Relaxed crystal structures

RbNaZrSe3 (C2/c), relaxed in r2SCAN+rVV10:
{"group": "C2/c", "cell": {"a": 7.299, "b": 14.302, "c": 7.099, "beta": 102.49}, "sites": [["Rb", "4e", 0, 0.2458, 0.25], ["Na", "4e", 0, 0.9239, 0.25], ["Zr", "4e", 0, 0.554, 0.25], ["Se", "4e", 0, 0.7277, 0.25], ["Se", "8f", 0.2359, 0.4562, 0.5025]]}

RbNaAl2Se4 (I422), relaxed in r2SCAN+rVV10:
{"group": "I422", "cell": {"a": 7.963, "c": 6.391}, "sites": [["Na", "2a", 0, 0, 0], ["Rb", "2b", 0, 0, 0.5], ["Al", "4c", 0, 0.5, 0], ["Se", "8j", 0.1608, 0.6608, 0.25]]}

KNaAl2Se4 (I422), relaxed in r2SCAN+rVV10:
{"group": "I422", "cell": {"a": 7.795, "c": 6.364}, "sites": [["Na", "2a", 0, 0, 0], ["K", "2b", 0, 0, 0.5], ["Al", "4c", 0, 0.5, 0], ["Se", "8j", 0.1645, 0.6645, 0.25]]}

NaTlIn2Se4 (I422), relaxed in r2SCAN+rVV10:
{"group": "I422", "cell": {"a": 7.877, "c": 6.838}, "sites": [["Na", "2a", 0, 0, 0], ["Tl", "2b", 0, 0, 0.5], ["In", "4c", 0, 0.5, 0], ["Se", "8j", 0.1779, 0.6779, 0.25]]}

NaTl3Se4 (I422), relaxed in r2SCAN+rVV10:
{"group": "I422", "cell": {"a": 7.851, "c": 6.993}, "sites": [["Na", "2a", 0, 0, 0], ["Tl", "2b", 0, 0, 0.5], ["Tl", "4c", 0, 0.5, 0], ["Se", "8j", 0.1848, 0.6848, 0.25]]}

KNaTl2Se4 (I422), relaxed in r2SCAN+rVV10:
{"group": "I422", "cell": {"a": 7.859, "c": 7.016}, "sites": [["Na", "2a", 0, 0, 0], ["K", "2b", 0, 0, 0.5], ["Tl", "4c", 0, 0.5, 0], ["Se", "8j", 0.1837, 0.6837, 0.25]]}

NaTl3Se4 (Cccm), relaxed in r2SCAN+rVV10:
{"group": "Cccm", "cell": {"a": 11.108, "b": 6.985, "c": 11.081}, "sites": [["Na", "4a", 0, 0, 0.25], ["Tl", "4b", 0, 0.5, 0.25], ["Tl", "8l", 0.2593, -0.0002, 0], ["Se", "8l", 0.0655, 0.766, 0], ["Se", "8k", 0.25, 0.25, 0.185]]}
